Relaxed surfaces of Ag3Al2V3O12 (Ia-3d)

Miller indices refer to the conventional cell with roughly a = 12.2 Å. A slab's termination, or an adsorbate's site, needn't be the most stable one. Unless it was free, the lattice is the bulk crystal's, which may come from another functional.

A (100) slab with Ag12V8O30 beyond the crystal's formula (Ag54Al28O198V50), relaxed in r2SCAN:
330
Lattice="17.3323 0 0 0 17.3323 0 0 0 29.8797" pbc="T T F"
O 6.579 6.693 7.47
O 14.935 15.208 7.496
O 13.998 5.473 7.887
O 15.756 7.518 7.851
Ag 11.984 5.037 8.603
Ag 11.218 2.001 8.712
Ag 1.989 10.831 8.717
V 14.938 6.511 8.796
O 8.693 7.898 8.842
Ag 2.467 2.347 8.885
V 7.107 6.934 8.936
V 15.591 15.281 8.936
O 17.041 16.269 8.898
O 9.421 0.863 9.028
O 3.193 4.397 8.978
O 6.732 0.768 9.083
O 13.113 2.941 9.058
O 0.09 9.798 9.147
O 3.736 12.185 9.104
O 12.352 13.216 9.056
O 6.492 12.34 9.271
O 1.742 0.332 9.471
Ag 14.211 12.118 9.498
O 16.048 13.65 9.532
Ag 16.654 1.132 9.57
O 7.64 5.427 9.677
Ag 0.681 7.505 9.712
O 1.201 14.359 9.707
O 15.828 3.182 9.846
O 3.365 7.12 9.786
O 13.734 7.414 9.844
O 14.626 9.861 9.804
O 10.186 5.747 9.89
O 16.19 5.731 9.872
O 5.947 7.846 9.892
Ag 8.482 12.945 9.897
O 12.064 15.889 9.875
V 8.052 1.134 10.013
Ag 4.921 1.248 9.976
V 9.83 7.476 10.118
O 11.307 8.277 10.093
V 5.118 11.933 10.097
O 14.538 16.123 10.073
V 3.016 5.458 10.233
V 1.105 16.312 10.213
Ag 3.074 13.91 10.325
V 11.935 14.146 10.331
Ag 9.955 16.334 10.325
O 8.013 2.825 10.431
V 14.176 2.892 10.353
Ag 7.604 9.892 10.411
V 16.283 9.943 10.371
Al 8.961 4.408 10.483
Al 4.324 8.503 10.527
Al 13.156 8.994 10.465
O 5.181 10.233 10.491
Al 17.079 4.333 10.615
Al 0.085 13.079 10.572
O 10.221 14.039 10.633
O 1.315 5.361 10.695
Al 13.138 17.087 10.74
O 2.739 9.515 10.837
O 14.145 1.263 10.926
O 0.828 2.828 10.92
O 10.491 3.375 10.855
O 12.239 10.492 10.884
O 9.628 11.123 10.9
O 1.57 12.024 10.909
O 11.627 0.869 10.989
O 16.43 11.543 11.003
O 2.683 15.745 11.014
Ag 12.556 6.034 11.104
O 3.304 1.784 11.179
O 4.842 13.185 11.41
O 8.144 17.215 11.372
Ag 6.254 5.911 11.529
O 8.958 7.833 11.534
O 13.696 4.002 11.613
O 4.069 4.993 11.55
O 16.635 8.754 11.606
Ag 6.53 15.193 11.589
O 0.17 16.737 11.575
O 12.913 13.705 11.705
Ag 15.275 6.65 11.843
V 10.958 2.129 11.929
V 2.193 10.749 11.892
V 10.898 10.798 11.897
Ag 15.159 14.91 11.915
V 2.004 2.251 12.046
O 5.363 17.324 12.041
O 7.62 12.96 12.114
O 8.734 5.034 12.16
O 4.409 7.892 12.219
O 13.711 8.708 12.198
O 17.318 13.909 12.165
O 16.44 4.362 12.312
O 13.107 16.422 12.407
O 9.578 1.568 12.775
O 5.216 2.734 12.807
O 7.782 10.17 12.768
O 3.508 11.354 12.808
O 11.485 5.177 12.901
O 1.608 7.717 12.896
O 10.319 16.322 12.862
O 16.426 1.595 13.015
O 10.421 9.46 12.957
O 0.951 10.251 12.974
O 13.883 11.395 13.018
O 11.299 12.128 13.013
O 2.692 13.865 13.003
Ag 3.301 16.468 12.987
O 1.587 0.889 13.108
O 12.141 2.613 13.102
Ag 7.513 3.242 13.114
O 2.55 3.544 13.091
Ag 9.663 13.98 13.099
Al 8.693 17.275 13.242
V 5.52 1.089 13.301
Al 4.274 4.305 13.313
Al 8.74 8.632 13.32
V 7.505 11.837 13.336
Al 4.334 13.005 13.349
V 9.839 5.405 13.434
Ag 1.012 5.453 13.412
Al 0.011 8.656 13.39
Ag 5.48 9.668 13.405
Al 13.057 4.214 13.472
V 3.226 7.54 13.451
Ag 11.976 7.596 13.473
V 14.105 9.787 13.512
Ag 16.243 11.936 13.468
Al 12.938 12.98 13.482
V 1.092 14.135 13.497
Al 17.328 17.314 13.496
Ag 14.117 0.989 13.593
V 16.178 3.193 13.562
V 11.886 16.137 13.585
O 7.182 0.928 13.808
O 5.917 5.252 13.778
O 7.138 7.681 13.831
O 5.249 14.597 13.811
O 7.743 15.704 13.78
O 13.936 5.853 13.94
O 5.85 12.005 13.854
O 15.734 16.373 13.945
O 3.436 5.932 13.983
O 9.639 7.03 13.951
O 16.392 7.071 13.965
O 15.752 9.576 13.975
O 14.589 13.891 13.998
O 0.962 15.751 14.001
O 14.56 3.336 14.139
O 12.049 14.538 14.128
O 4.406 0.61 14.549
O 8.622 12.266 14.579
O 9.445 4.313 14.659
O 3.57 8.651 14.708
O 0.669 12.981 14.71
O 17.298 3.57 14.784
O 13.024 9.401 14.787
V 6.503 15.151 14.845
O 12.226 17.27 14.828
Ag 2.167 2.142 14.94
Ag 10.833 2.058 14.94
V 6.513 6.469 14.859
Ag 10.833 10.824 14.94
Ag 2.167 10.885 14.94
V 15.153 6.469 15.02
V 15.163 15.151 15.034
O 4.367 3.57 15.096
O 8.642 9.401 15.093
O 9.44 17.27 15.051
O 12.22 4.313 15.221
O 0.763 8.651 15.172
O 3.664 12.981 15.17
O 17.26 0.61 15.331
O 13.043 12.266 15.301
O 7.105 3.336 15.741
O 9.616 14.538 15.752
O 0.897 5.932 15.896
O 7.73 5.853 15.94
O 12.026 7.03 15.929
O 5.273 7.071 15.915
O 5.914 9.576 15.905
O 7.076 13.891 15.882
O 3.371 15.751 15.879
O 5.931 16.373 15.935
O 14.528 7.681 16.049
O 15.816 12.005 16.026
O 14.483 0.928 16.071
O 15.749 5.252 16.102
O 16.416 14.597 16.069
O 13.923 15.704 16.1
Ag 7.549 0.989 16.287
V 5.487 3.193 16.318
V 9.78 16.137 16.295
Al 8.609 4.214 16.407
V 11.826 5.405 16.446
V 1.107 7.54 16.428
Ag 9.69 7.596 16.407
V 7.56 9.787 16.368
Ag 5.423 11.936 16.411
Al 8.728 12.98 16.398
V 3.241 14.135 16.383
Al 4.338 17.314 16.384
Ag 3.321 5.453 16.467
Al 4.322 8.656 16.49
Ag 16.185 9.668 16.475
V 14.161 11.837 16.544
Al -0.001 13.005 16.531
V 16.146 1.089 16.579
Al 0.059 4.305 16.567
Al 12.926 8.632 16.56
Al 12.972 17.275 16.638
O 2.746 0.889 16.771
O 9.525 2.613 16.778
Ag 14.153 3.242 16.765
O 1.784 3.544 16.788
Ag 12.002 13.98 16.781
O 5.24 1.595 16.864
O 11.245 9.46 16.922
O 3.382 10.251 16.905
O 7.782 11.395 16.862
O 10.366 12.128 16.867
O 1.641 13.865 16.876
Ag 1.032 16.468 16.893
O 10.181 5.177 16.979
O 2.725 7.717 16.984
O 11.346 16.322 17.018
O 12.087 1.568 17.105
O 16.45 2.734 17.073
O 13.883 10.17 17.112
O 0.825 11.354 17.072
O 8.558 16.422 17.473
O 5.226 4.362 17.568
O 12.931 5.034 17.72
O 17.257 7.892 17.66
O 7.954 8.708 17.682
O 4.347 13.909 17.715
V 2.329 2.251 17.834
O 14.045 12.96 17.766
O 16.302 17.324 17.838
V 10.707 2.129 17.951
Ag 6.39 6.65 18.037
V 2.14 10.749 17.988
V 10.767 10.798 17.983
Ag 6.507 14.91 17.965
O 8.752 13.705 18.175
O 7.969 4.002 18.266
O 0.264 4.993 18.33
O 12.708 7.833 18.345
O 5.031 8.754 18.274
Ag 15.135 15.193 18.291
O 4.163 16.737 18.304
Ag 15.411 5.911 18.35
O 16.823 13.185 18.47
O 13.522 17.215 18.508
O 1.03 1.784 18.7
Ag 9.109 6.034 18.775
O 10.039 0.869 18.89
O 5.236 11.543 18.877
O 1.65 15.745 18.865
O 7.521 1.263 18.954
O 3.505 2.828 18.96
O 11.174 3.375 19.025
O 1.594 9.515 19.043
O 9.426 10.492 18.996
O 12.037 11.123 18.98
O 2.763 12.024 18.97
Al 8.527 17.087 19.139
O 3.018 5.361 19.184
O 11.445 14.039 19.247
Al 4.587 4.333 19.265
Al 4.248 13.079 19.307
O 13.653 2.825 19.448
Al 12.704 4.408 19.397
Al 0.009 8.503 19.353
Al 8.51 8.994 19.415
O 16.484 10.233 19.389
V 7.49 2.892 19.526
V 5.382 9.943 19.509
Ag 14.062 9.892 19.469
V 9.73 14.146 19.549
V 1.317 5.458 19.647
Ag 1.26 13.91 19.554
Ag 11.71 16.334 19.555
V 3.228 16.312 19.667
V 11.836 7.476 19.761
O 10.358 8.277 19.787
V 16.547 11.933 19.782
O 7.127 16.123 19.807
V 13.614 1.134 19.867
Ag 16.745 1.248 19.904
O 5.837 3.182 20.034
O 5.475 5.731 20.008
O 11.479 5.747 19.99
O 7.932 7.414 20.036
O 15.719 7.846 19.988
Ag 13.183 12.945 19.982
O 9.601 15.889 20.004
O 0.968 7.12 20.094
O 7.039 9.861 20.075
O 14.026 5.427 20.202
Ag 3.652 7.505 20.168
O 3.132 14.359 20.173
Ag 5.012 1.132 20.31
O 5.617 13.65 20.347
O 2.591 0.332 20.408
Ag 7.455 12.118 20.381
O 15.174 12.34 20.609
O 4.243 9.798 20.733
O 14.934 0.768 20.796
O 8.552 2.941 20.822
O 0.597 12.185 20.776
O 9.314 13.216 20.824
O 12.245 0.863 20.851
O 1.14 4.397 20.902
V 14.558 6.934 20.944
V 6.075 15.281 20.944
Ag 1.866 2.347 20.995
O 12.972 7.898 21.038
O 4.624 16.269 20.982
V 6.727 6.511 21.083
Ag 10.447 2.001 21.168
Ag 2.344 10.831 21.163
Ag 9.681 5.037 21.277
O 7.667 5.473 21.992
O 5.909 7.518 22.029
O 15.087 6.693 22.409
O 6.731 15.208 22.384

A (100) slab with Ag12V8O30 beyond the crystal's formula (Ag54Al28O198V50, net moment 3.4 μB), relaxed in r2SCAN:
330
Lattice="17.3323 0 0 0 17.3323 0 0 0 29.8797" pbc="T T F"
O 6.595 6.687 7.468
O 14.97 15.218 7.484
O 14.031 5.565 7.806
O 15.98 7.474 8.004
Ag 12.025 5.087 8.568
Ag 11.232 2.022 8.716
Ag 1.985 10.849 8.713
V 14.947 6.517 8.823
Ag 2.459 2.357 8.895
V 7.103 6.935 8.94
O 8.679 7.917 8.861
V 15.602 15.298 8.935
O 17.059 16.281 8.914
O 9.441 0.852 9.029
O 3.165 4.409 8.962
O 6.74 0.778 9.077
O 13.127 2.981 9.057
O 0.074 9.869 9.139
O 3.734 12.177 9.103
O 12.322 13.199 9.072
O 6.486 12.325 9.265
O 1.773 0.333 9.462
Ag 16.652 1.106 9.473
Ag 0.621 7.51 9.471
Ag 14.231 12.154 9.492
O 16.061 13.67 9.535
O 7.648 5.433 9.688
O 1.213 14.366 9.715
O 3.322 7.122 9.781
O 13.716 7.447 9.799
O 14.62 9.888 9.811
O 15.854 3.103 9.85
O 10.201 5.758 9.882
O 5.917 7.824 9.88
Ag 8.463 12.974 9.898
O 12.041 15.889 9.867
V 8.062 1.137 10
Ag 4.897 1.214 9.955
O 15.997 5.616 9.961
O 14.525 16.141 10.049
V 9.829 7.483 10.125
O 11.299 8.293 10.099
V 5.116 11.919 10.095
V 2.948 5.466 10.215
V 1.141 16.321 10.223
Ag 3.078 13.901 10.333
V 11.923 14.138 10.342
Ag 9.978 16.348 10.346
O 8.032 2.828 10.413
V 14.182 2.892 10.359
Ag 7.61 9.901 10.408
V 16.279 9.972 10.376
Al 8.981 4.416 10.479
Al 4.306 8.493 10.525
Al 13.153 9.013 10.461
O 5.183 10.218 10.487
Al 17.044 4.296 10.628
O 1.224 5.381 10.606
Al 0.088 13.089 10.582
O 10.204 14.076 10.652
Al 13.13 17.085 10.736
O 10.506 3.379 10.849
O 2.737 9.521 10.837
O 14.113 1.271 10.931
O 0.844 2.823 10.944
O 12.231 10.503 10.897
O 9.627 11.143 10.924
O 1.568 12.03 10.917
O 11.614 0.859 10.983
O 16.42 11.568 11.028
O 2.72 15.75 11
Ag 12.59 6.028 11.089
O 3.301 1.764 11.204
O 8.171 17.198 11.348
O 4.841 13.177 11.406
Ag 6.195 5.823 11.476
O 8.97 7.834 11.548
O 13.712 3.999 11.623
O 3.972 4.986 11.553
O 16.647 8.771 11.591
Ag 6.529 15.184 11.585
O 0.227 16.762 11.593
O 12.895 13.694 11.711
V 10.959 2.129 11.925
Ag 15.287 6.692 11.865
V 2.191 10.75 11.894
V 10.895 10.804 11.913
Ag 15.169 14.918 11.904
O 5.389 0 12.016
V 2 2.228 12.064
O 7.606 12.95 12.113
O 8.751 5.03 12.158
O 4.398 7.873 12.213
O 13.711 8.705 12.188
O 17.324 13.931 12.168
O 16.447 4.331 12.336
O 13.104 16.41 12.397
O 9.575 1.572 12.763
O 5.209 2.746 12.784
O 7.78 10.161 12.768
O 3.509 11.352 12.807
O 11.497 5.182 12.901
O 1.607 7.718 12.898
O 10.323 16.328 12.866
O 16.443 1.58 13.022
O 10.423 9.466 12.982
O 0.952 10.254 12.981
O 13.879 11.392 13.019
O 11.293 12.126 13.047
O 2.695 13.868 13.006
Ag 3.329 16.418 13.01
O 12.139 2.612 13.096
Ag 7.503 3.256 13.098
O 2.528 3.518 13.135
Ag 9.649 13.987 13.114
O 1.614 0.885 13.183
Al 8.695 17.277 13.242
V 5.526 1.097 13.274
Al 4.259 4.307 13.317
Al 8.737 8.625 13.327
V 7.499 11.828 13.335
V 9.849 5.403 13.436
Ag 0.993 5.465 13.391
Al 0.015 8.659 13.385
Ag 5.477 9.655 13.401
Al 4.334 12.997 13.35
Al 13.061 4.209 13.479
V 3.222 7.532 13.453
Ag 11.984 7.582 13.464
V 14.105 9.783 13.506
Ag 16.238 11.942 13.473
Al 12.94 12.979 13.496
V 1.093 14.136 13.504
Al 0 17.307 13.526
Ag 14.121 0.981 13.59
V 16.176 3.17 13.582
V 11.89 16.138 13.586
O 7.187 0.937 13.786
O 5.9 5.258 13.752
O 7.135 7.678 13.831
O 5.253 14.59 13.806
O 7.742 15.708 13.771
O 5.846 11.996 13.859
O 15.734 16.369 13.95
O 13.948 5.839 13.957
O 3.423 5.924 13.995
O 9.64 7.026 13.958
O 16.395 7.072 13.97
O 15.75 9.571 13.967
O 14.583 13.892 14.007
O 0.956 15.744 14.03
O 12.05 14.54 14.134
O 14.556 3.319 14.153
O 4.423 0.615 14.528
O 8.62 12.256 14.576
O 9.452 4.307 14.656
O 3.571 8.647 14.705
O 0.669 12.974 14.709
O 17.299 3.557 14.798
V 6.504 6.464 14.847
O 13.025 9.393 14.781
V 6.506 15.149 14.84
O 12.231 17.273 14.827
Ag 10.833 2.051 14.94
Ag 2.167 2.16 14.94
Ag 10.833 10.814 14.94
Ag 2.167 10.876 14.94
V 15.162 6.464 15.033
V 15.16 15.149 15.04
O 4.366 3.557 15.081
O 8.641 9.393 15.098
O 9.435 17.273 15.052
O 12.213 4.307 15.224
O 0.762 8.647 15.175
O 3.664 12.974 15.171
O 13.045 12.256 15.304
O 17.243 0.615 15.351
O 7.109 3.319 15.726
O 9.616 14.54 15.746
O 3.378 15.744 15.849
O 7.718 5.839 15.922
O 0.911 5.924 15.885
O 12.026 7.026 15.922
O 5.27 7.072 15.909
O 5.916 9.571 15.912
O 7.082 13.892 15.873
O 5.931 16.369 15.93
O 14.53 7.678 16.049
O 15.819 11.996 16.021
O 14.478 0.937 16.093
O 15.765 5.258 16.128
O 16.412 14.59 16.074
O 13.923 15.708 16.108
Ag 7.545 0.981 16.29
V 5.489 3.17 16.298
V 9.775 16.138 16.294
Al 8.604 4.209 16.401
V 11.816 5.403 16.444
V 1.111 7.532 16.426
Ag 9.681 7.582 16.416
V 7.56 9.783 16.374
Ag 5.428 11.942 16.407
Al 8.726 12.979 16.384
V 3.24 14.136 16.375
Al 4.333 17.307 16.354
Ag 3.34 5.465 16.489
Al 4.318 8.659 16.495
Ag 16.189 9.655 16.478
V 14.166 11.828 16.545
Al -0.001 12.997 16.53
V 16.139 1.097 16.606
Al 0.074 4.307 16.563
Al 12.928 8.625 16.552
Al 12.97 17.277 16.638
O 2.719 0.885 16.697
O 1.805 3.518 16.745
O 9.526 2.612 16.784
Ag 14.163 3.256 16.782
O 10.373 12.126 16.833
Ag 12.016 13.987 16.766
O 5.223 1.58 16.858
O 11.242 9.466 16.898
O 3.381 10.254 16.899
O 7.787 11.392 16.86
O 1.638 13.868 16.873
Ag 1.004 16.418 16.869
O 10.168 5.182 16.978
O 2.726 7.718 16.982
O 11.343 16.328 17.013
O 12.09 1.572 17.117
O 16.456 2.746 17.096
O 13.886 10.161 17.112
O 0.824 11.352 17.073
O 5.218 4.331 17.543
O 8.562 16.41 17.483
O 12.914 5.03 17.722
O 17.267 7.873 17.667
O 7.954 8.705 17.692
O 4.342 13.931 17.712
V 2.333 2.228 17.815
O 14.059 12.95 17.766
O 16.277 0 17.864
V 10.706 2.129 17.955
Ag 6.379 6.692 18.015
V 2.142 10.75 17.985
V 10.77 10.804 17.967
Ag 6.497 14.918 17.976
O 8.77 13.694 18.169
O 7.954 3.999 18.256
O 0.361 4.986 18.327
O 12.696 7.834 18.332
O 5.018 8.771 18.288
Ag 15.136 15.184 18.295
O 4.106 16.762 18.287
Ag 15.471 5.823 18.404
O 16.825 13.177 18.474
O 13.494 17.198 18.532
O 1.032 1.764 18.676
Ag 9.076 6.028 18.791
O 10.051 0.859 18.897
O 7.552 1.271 18.948
O 3.489 2.823 18.936
O 5.246 11.568 18.852
O 1.613 15.75 18.879
O 11.159 3.379 19.03
O 1.596 9.521 19.043
O 9.434 10.503 18.983
O 12.038 11.143 18.955
O 2.765 12.03 18.963
Al 8.535 17.085 19.144
O 11.461 14.076 19.228
Al 4.621 4.296 19.251
O 3.109 5.381 19.274
Al 4.245 13.089 19.298
Al 12.685 4.416 19.4
Al 0.027 8.493 19.355
Al 8.513 9.013 19.419
O 16.482 10.218 19.393
O 13.633 2.828 19.466
V 7.483 2.892 19.521
Ag 14.055 9.901 19.472
V 5.386 9.972 19.504
Ag 1.255 13.901 19.547
V 9.742 14.138 19.538
Ag 11.687 16.348 19.534
V 1.385 5.466 19.664
V 3.192 16.321 19.657
V 11.836 7.483 19.755
O 10.367 8.293 19.781
V 16.549 11.919 19.785
O 7.14 16.141 19.831
V 13.603 1.137 19.88
Ag 16.768 1.214 19.924
O 5.668 5.616 19.918
O 5.812 3.103 20.029
O 11.465 5.758 19.998
O 15.748 7.824 20
Ag 13.203 12.974 19.982
O 9.624 15.889 20.012
O 1.011 7.122 20.099
O 7.949 7.447 20.08
O 7.045 9.888 20.069
O 14.017 5.433 20.191
O 3.12 14.366 20.165
O 5.605 13.67 20.345
O 2.56 0.333 20.418
Ag 5.014 1.106 20.407
Ag 3.712 7.51 20.409
Ag 7.435 12.154 20.388
O 15.18 12.325 20.615
O 4.259 9.869 20.741
O 14.925 0.778 20.803
O 8.539 2.981 20.822
O 0.599 12.177 20.777
O 9.344 13.199 20.808
O 12.224 0.852 20.851
O 1.168 4.409 20.918
V 14.562 6.935 20.94
V 6.064 15.298 20.945
Ag 1.874 2.357 20.984
O 12.986 7.917 21.019
O 4.606 16.281 20.966
V 6.719 6.517 21.057
Ag 10.433 2.022 21.164
Ag 2.348 10.849 21.167
Ag 9.64 5.087 21.312
O 5.686 7.474 21.875
O 7.635 5.565 22.074
O 15.07 6.687 22.412
O 6.695 15.218 22.395

A (100) slab with Ag10V6O24 beyond the crystal's formula (Ag28Al12O96V24), relaxed in r2SCAN:
160
Lattice="12.2558 0 0 0 12.2558 0 0 0 29.8797" pbc="T T F"
O 0.091 8.921 7.412
Ag 0.357 6.936 7.947
Ag 6.166 9.089 8.693
O 11.66 11.232 8.759
V 12.17 9.622 8.916
Ag 0.036 3.245 9.003
O 6.366 6.971 9.037
O 0.901 5.256 9.053
O 6.027 11.209 9.16
O 4.182 0.958 9.299
O 8.163 4.992 9.333
O 11.367 1.364 9.5
O 9.311 10.87 9.672
O 2.696 7.428 9.85
O 10.891 8.804 9.792
O 1.406 9.637 9.829
V 7.492 6.22 10.111
V 4.856 12.039 10.156
V 10.814 12.222 10.158
Ag 4.622 6.206 10.329
Ag 7.712 11.923 10.315
Ag 1.805 0.391 10.448
V 1.699 6.053 10.389
O 8.808 7.383 10.497
Al 9.253 9.191 10.525
Ag 10.536 5.857 10.553
Al 2.987 9.14 10.588
O 3.561 10.918 10.589
O 9.299 0.684 10.946
O 4.789 8.682 10.881
O 7.44 9.493 10.903
O 2.811 4.984 11.011
O 1.308 2.547 11.099
O 11.178 3.762 11.13
O 6.015 0.492 11.419
O 6.469 5.572 11.5
O 11.785 11.831 11.516
Ag 6.156 3.046 11.598
O 0.557 6.47 11.633
Ag 12.25 9.056 11.843
V 6.11 9.115 11.901
O 3.877 2.205 12.127
V 0.087 3.063 12.08
O 8.525 3.836 12.096
O 9.807 9.649 12.181
O 2.469 8.692 12.256
O 5.666 10.481 12.824
O 1.816 0.366 12.876
Ag 9.325 1.718 12.878
O 4.313 6.576 12.912
O 6.619 7.832 12.92
O 10.536 5.678 13.008
O 7.998 11.72 12.983
O 11.73 1.715 13.09
O 0.658 4.329 13.246
Ag 3.149 4.386 13.244
Al 6.102 6.046 13.337
Al 6.235 12.234 13.343
V 3.188 1.382 13.366
V 9.147 4.658 13.378
Al 0.068 12.223 13.444
Al 0.059 6.11 13.512
V 3.08 7.616 13.499
Ag 9.195 7.65 13.466
Ag 3.082 10.686 13.491
V 9.285 10.72 13.468
O 5.616 4.273 13.842
O 4.472 0.315 13.884
O 6.672 1.747 13.855
O 7.857 5.688 13.922
O 11.795 7.898 13.937
O 0.547 10.416 13.904
O 10.555 11.733 13.945
O 1.825 6.629 14.025
O 2.7 2.482 14.621
O 9.629 3.459 14.559
O 3.669 8.656 14.732
O 8.757 9.705 14.742
V 6.15 3.011 14.893
Ag 12.148 3.172 14.94
Ag 6.177 9.143 14.94
V 0.053 9.169 14.987
O 5.614 6.563 15.138
O 6.664 11.651 15.148
O 0.582 0.364 15.259
O 11.861 5.69 15.321
O 8.691 1.239 15.855
O 7.422 3.524 15.943
O 3.587 4.765 15.934
O 4.904 2.517 15.976
O 9.632 7.463 15.958
O 1.317 8.648 16.025
O 11.047 9.703 16.038
O 2.749 10.847 15.996
Al 3.097 2.996 16.436
Al 9.21 3.005 16.367
V 4.6 6.035 16.411
Ag 7.669 6.125 16.414
Ag 4.633 12.238 16.388
V 7.704 12.24 16.381
V 10.662 6.173 16.502
Al 3.086 9.085 16.536
Al 9.274 9.218 16.542
V 1.682 12.132 16.514
O 10.991 2.406 16.634
Ag 10.933 12.17 16.636
O 1.349 3.589 16.79
O 9.642 4.784 16.872
O 3.6 7.322 16.896
O 2.698 1.248 17.004
Ag 1.346 5.995 17.002
O 7.488 8.701 16.96
O 8.744 11.006 16.967
O 4.838 9.654 17.055
O 6.627 0.595 17.624
O 5.67 5.513 17.698
V 0 2.976 17.8
O 11.484 6.795 17.784
O 0.859 11.443 17.753
Ag 6.264 3.07 18.036
V 6.205 9.21 17.979
O 8.85 2.507 18.247
Ag 0.018 9.164 18.281
O 3.489 3.535 18.364
O 9.747 8.851 18.38
O 2.572 9.305 18.461
O 11.558 4.141 18.749
O 0.517 1.756 18.781
O 10.336 0.253 18.869
O 2.38 6.021 18.934
O 5.826 7.88 18.977
O 6.638 10.53 18.999
Al 6.18 0.077 19.291
Ag 9.463 4.784 19.327
O 4.402 11.759 19.291
Ag 2.673 1.259 19.431
Al 6.129 6.067 19.355
O 7.937 6.512 19.383
V 9.267 1.365 19.491
Ag 3.397 7.608 19.565
Ag 9.114 10.698 19.55
V 3.098 4.506 19.722
V 3.28 10.464 19.724
V 9.099 7.828 19.768
O 7.892 0.368 20.03
O 5.683 1.658 20.05
O 6.516 4.429 20.088
O 4.45 6.009 20.208
O 1.7 3.952 20.38
O 10.328 7.156 20.546
O 2.106 11.138 20.581
O 4.111 9.293 20.719
O 10.064 2.163 20.827
O 8.349 8.954 20.842
Ag 12.075 3.028 20.877
V 5.698 3.15 20.964
O 4.088 3.66 21.121
Ag 6.231 9.154 21.187
Ag 8.384 2.707 21.932
O 6.399 2.973 22.467

A (100) slab with Ag10V6O24 beyond the crystal's formula (Ag28Al12O96V24), relaxed in r2SCAN:
160
Lattice="12.2558 0 0 0 12.2558 0 0 0 29.8797" pbc="T T F"
O 0.102 8.938 7.41
Ag 0.362 6.951 7.938
Ag 6.172 9.093 8.692
O 11.659 11.247 8.754
V 12.175 9.638 8.913
Ag 0.023 3.259 8.997
O 6.382 6.975 9.029
O 0.893 5.269 9.051
O 6.035 11.214 9.159
O 4.191 0.965 9.298
O 8.177 4.995 9.343
O 11.353 1.373 9.498
O 9.312 10.878 9.674
O 2.685 7.445 9.841
O 10.895 8.818 9.787
O 1.409 9.663 9.83
V 7.498 6.226 10.112
V 4.863 12.045 10.154
V 10.812 12.228 10.156
Ag 4.624 6.199 10.308
Ag 7.713 11.926 10.322
Ag 1.809 0.379 10.445
V 1.69 6.072 10.386
O 8.817 7.389 10.498
Al 9.257 9.197 10.524
Ag 10.514 5.834 10.56
Al 2.989 9.146 10.582
O 3.57 10.923 10.585
O 4.793 8.681 10.876
O 7.443 9.495 10.902
O 9.297 0.687 10.959
O 2.803 5.01 11.016
O 1.302 2.529 11.087
O 11.177 3.758 11.126
O 6.019 0.496 11.422
O 6.481 5.582 11.501
O 11.787 11.834 11.511
Ag 6.166 3.051 11.6
O 0.544 6.495 11.625
Ag 12.25 9.055 11.838
V 6.112 9.115 11.898
O 3.878 2.207 12.129
V 0.095 3.065 12.073
O 8.527 3.822 12.106
O 9.809 9.65 12.183
O 2.476 8.702 12.253
O 5.665 10.482 12.82
O 1.821 0.36 12.875
Ag 9.355 1.721 12.879
O 4.318 6.581 12.913
O 6.624 7.836 12.923
O 10.538 5.673 13.01
O 7.998 11.716 12.989
O 11.737 1.716 13.091
O 0.674 4.339 13.214
Ag 3.139 4.383 13.243
Al 6.107 6.047 13.334
Al 6.236 12.232 13.345
V 3.19 1.381 13.366
V 9.152 4.647 13.387
Al 0.068 12.219 13.437
Al 0.063 6.107 13.506
V 3.085 7.62 13.494
Ag 9.203 7.645 13.465
Ag 3.078 10.685 13.494
V 9.286 10.718 13.471
O 5.617 4.274 13.837
O 4.471 0.311 13.883
O 6.67 1.745 13.858
O 7.863 5.684 13.923
O 11.793 7.897 13.942
O 0.544 10.415 13.901
O 10.555 11.737 13.944
O 1.828 6.635 14.017
O 2.702 2.477 14.625
O 9.631 3.451 14.564
O 3.673 8.663 14.729
O 8.761 9.699 14.741
V 6.151 3.013 14.892
Ag 12.211 3.108 14.94
Ag 6.179 9.141 14.94
V 0.051 9.169 14.988
O 5.621 6.559 15.139
O 6.657 11.647 15.151
O 0.587 0.362 15.255
O 11.869 5.688 15.316
O 8.685 1.236 15.863
O 7.422 3.527 15.938
O 3.583 4.765 15.936
O 4.905 2.52 15.979
O 9.635 7.457 15.956
O 1.319 8.65 16.021
O 11.046 9.703 16.042
O 2.753 10.849 15.996
Al 3.101 2.996 16.443
Al 9.213 3.001 16.374
V 4.601 6.034 16.409
Ag 7.675 6.117 16.415
Ag 4.635 12.242 16.386
V 7.7 12.234 16.386
V 10.673 6.168 16.493
Al 3.087 9.084 16.535
Al 9.273 9.213 16.546
V 1.683 12.13 16.514
Ag 10.937 12.181 16.637
O 10.98 2.39 16.665
O 1.348 3.582 16.788
O 9.647 4.782 16.869
O 3.604 7.322 16.891
O 2.704 1.243 17.005
Ag 1.343 5.964 17.001
O 7.483 8.696 16.957
O 8.738 11.002 16.967
O 4.838 9.655 17.059
O 6.618 0.588 17.627
O 5.669 5.511 17.697
V 12.255 2.969 17.807
O 11.498 6.793 17.774
O 0.857 11.442 17.751
Ag 6.265 3.07 18.042
V 6.205 9.208 17.982
O 8.825 2.52 18.255
Ag 0.013 9.154 18.28
O 3.485 3.532 18.368
O 9.737 8.839 18.378
O 2.568 9.3 18.458
O 0.535 1.762 18.792
O 11.562 4.143 18.754
O 10.31 0.261 18.864
O 2.377 6.022 18.921
O 5.825 7.877 18.978
O 6.638 10.527 19.004
Al 6.174 0.075 19.297
Ag 9.485 4.806 19.32
O 4.397 11.75 19.294
Ag 2.685 1.255 19.435
Al 6.123 6.062 19.356
O 7.931 6.503 19.381
V 9.247 1.374 19.494
Ag 3.393 7.607 19.558
Ag 9.121 10.696 19.572
V 3.092 4.507 19.724
V 3.275 10.456 19.726
V 9.093 7.822 19.767
O 7.875 0.379 20.039
O 5.656 1.655 20.05
O 6.502 4.425 20.093
O 4.441 6.008 20.206
O 1.691 3.967 20.382
O 10.325 7.143 20.537
O 2.099 11.128 20.582
O 4.106 9.284 20.721
O 10.05 2.171 20.828
Ag 12.061 3.041 20.883
O 8.345 8.938 20.85
V 5.682 3.144 20.967
O 4.073 3.661 21.126
Ag 6.227 9.147 21.188
Ag 8.369 2.702 21.942
O 6.381 2.962 22.47
